Relaxed crystal structures

ZnSb2O4 (P42/mbc), no spin, relaxed in r2SCAN+U:
{"group": "P4_2/mbc", "cell": {"a": 8.551, "c": 5.951}, "sites": [["Zn", "4d", 0, 0.5, 0.25], ["Sb", "8h", 0.178, 0.1634, 0], ["O", "8g", 0.6804, 0.1804, 0.25], ["O", "8h", 0.0956, 0.6384, 0]]}

FeSb2O6 (P1), relaxed in r2SCAN+U:
{"group": "P1", "cell": {"a": 5.222, "b": 5.238, "c": 5.411, "alpha": 61.53, "beta": 61.87, "gamma": 60.37}, "sites": [["Fe", "1a", 0, 0, 0], ["Sb", "1a", 0.2874, 0.2978, 0.1358], ["Sb", "1a", 0.7884, 0.7958, 0.6343], ["O", "1a", 0.0548, 0.4262, 0.8637], ["O", "1a", 0.144, 0.9442, 0.3473], ["O", "1a", 0.4185, 0.6735, 0.8718], ["O", "1a", 0.5614, 0.1582, 0.3591], ["O", "1a", 0.6681, 0.0569, 0.8709], ["O", "1a", 0.9322, 0.573, 0.353]]}

FeTiSbO6 (R3), relaxed in r2SCAN+U:
{"group": "R3", "cell": {"a": 5.15, "c": 13.568}, "sites": [["Fe", "3a", 0, 0, 0.29], ["Sb", "3a", 0, 0, -0.0095], ["Ti", "3a", 0, 0, 0.494], ["O", "9b", 0.076, 0.3563, 0.0636], ["O", "9b", 0.6635, 0.9743, 0.5698]]}

Sb2O5 (C2/c), no spin, relaxed in r2SCAN+U:
{"group": "C2/c", "cell": {"a": 12.696, "b": 4.807, "c": 5.447, "beta": 103.74}, "sites": [["Sb", "8f", 0.1381, 0.259, 0.2805], ["O", "4e", 0, 0.081, 0.25], ["O", "8f", 0.1029, 0.4152, 0.9509], ["O", "8f", 0.2974, 0.4209, 0.3765]]}

FeSb2O6 (Immm), relaxed in r2SCAN+U:
{"group": "Immm", "cell": {"a": 7.669, "b": 7.532, "c": 7.496}, "sites": [["Fe", "2b", 0, 0.5, 0.5], ["Fe", "2c", 0.5, 0.5, 0], ["Sb", "8k", 0.25, 0.25, 0.25], ["O", "8l", 0, 0.1962, 0.302], ["O", "8m", 0.3025, 0, 0.1856], ["O", "8n", 0.2155, 0.3139, 0]]}
